Relaxed crystal structures

Y2Se3 (R-3m), relaxed in r2SCAN+rVV10:
{"group": "R-3m", "cell": {"a": 4.128, "c": 28.828}, "sites": [["Y", "6c", 0, 0, 0.398], ["Se", "3a", 0, 0, 0], ["Se", "6c", 0, 0, 0.2216]]}

Th2HfSe6 (P-31m), relaxed in r2SCAN+rVV10:
{"group": "P-31m", "cell": {"a": 7.158, "c": 6.198}, "sites": [["Hf", "1a", 0, 0, 0], ["Th", "2c", "1/3", "2/3", 0], ["Se", "6k", 0.3097, 0, 0.2469]]}

Sr2La2Se5 (P-3m1), relaxed in r2SCAN+rVV10:
{"group": "P-3m1", "cell": {"a": 4.435, "c": 16.825}, "sites": [["Se", "1a", 0, 0, 0], ["Sr", "2d", "1/3", "2/3", 0.1066], ["Se", "2d", "1/3", "2/3", 0.7872], ["La", "2c", 0, 0, 0.3275], ["Se", "2d", "1/3", "2/3", 0.4059]]}

CaY2Th4Se12 (P-31m), relaxed in r2SCAN+rVV10:
{"group": "P-31m", "cell": {"a": 7.335, "c": 13.076}, "sites": [["Ca", "1a", 0, 0, 0], ["Y", "2e", 0, 0, 0.284], ["Th", "4h", "1/3", "2/3", 0.2579], ["Se", "6k", 0.3141, 0, 0.1415], ["Se", "6k", 0.6559, 0, 0.3791]]}

Y2Th4SnSe12 (P-31m), relaxed in r2SCAN+rVV10:
{"group": "P-31m", "cell": {"a": 7.347, "c": 13.066}, "sites": [["Sn", "1a", 0, 0, 0], ["Y", "2e", 0, 0, 0.2812], ["Th", "4h", "1/3", "2/3", 0.2594], ["Se", "6k", 0.3188, 0, 0.1413], ["Se", "6k", 0.6589, 0, 0.3792]]}

Y2Th4SnSe12 (C2/m), relaxed in r2SCAN+rVV10:
{"group": "C2/m", "cell": {"a": 7.34, "b": 12.714, "c": 13.25, "beta": 100.86}, "sites": [["Sn", "2a", 0, 0, 0], ["Y", "4i", 0.4195, 0, 0.2624], ["Th", "8j", 0.4206, 0.3328, 0.266], ["Se", "4i", 0.7172, 0, 0.138], ["Se", "8j", 0.2109, 0.1636, 0.139], ["Se", "4i", 0.1309, 0, 0.3786], ["Se", "8j", 0.1232, 0.3367, 0.3787]]}

Y2Th4SnSe12 (C2/m), relaxed in r2SCAN:
{"group": "C2/m", "cell": {"a": 7.382, "b": 12.776, "c": 13.618, "beta": 100.64}, "sites": [["Sn", "2a", 0, 0, 0], ["Y", "4i", 0.4174, 0, 0.2591], ["Th", "8j", 0.4189, 0.3328, 0.262], ["Se", "4i", 0.7191, 0, 0.1378], ["Se", "8j", 0.2096, 0.1627, 0.139], ["Se", "4i", 0.1274, 0, 0.3714], ["Se", "8j", 0.1207, 0.3365, 0.371]]}

CaY2Th2Se8 (R-3m), relaxed in r2SCAN+rVV10:
{"group": "R-3m", "cell": {"a": 4.237, "c": 75.963}, "sites": [["Ca", "3a", 0, 0, 0], ["Y", "6c", 0, 0, 0.3797], ["Th", "6c", 0, 0, 0.4588], ["Se", "6c", 0, 0, 0.3112], ["Se", "6c", 0, 0, 0.0632], ["Se", "6c", 0, 0, 0.2285], ["Se", "6c", 0, 0, 0.146]]}

Y2Th4SnSe12 (Pm), relaxed in r2SCAN+rVV10:
{"group": "Pm", "cell": {"a": 11.685, "b": 4.09, "c": 11.683, "beta": 119.18}, "sites": [["Sn", "1a", -0.0048, 0, -0.0068], ["Y", "1a", 0.1376, 0, 0.717], ["Th", "1a", 0.2731, 0, 0.4289], ["Th", "1a", 0.5699, 0, 0.8562], ["Y", "1b", 0.8573, 0.5, 0.2854], ["Th", "1b", 0.7203, 0.5, 0.564], ["Th", "1b", 0.4345, 0.5, 0.1464], ["Se", "1a", 0.5155, 0, 0.3756], ["Se", "1a", 0.6258, 0, 0.1432], ["Se", "1a", 0.8603, 0, 0.4831], ["Se", "1a", 0.2505, 0, 0.0027], ["Se", "1a", -0.0083, 0, 0.2438], ["Se", "1a", 0.7499, 0, 0.746], ["Se", "1b", 0.4764, 0.5, 0.6172], ["Se", "1b", 0.382, 0.5, 0.8587], ["Se", "1b", 0.1379, 0.5, 0.5239], ["Se", "1b", 0.7681, 0.5, -0.0056], ["Se", "1b", 0.0035, 0.5, 0.7755], ["Se", "1b", 0.2277, 0.5, 0.2337]]}
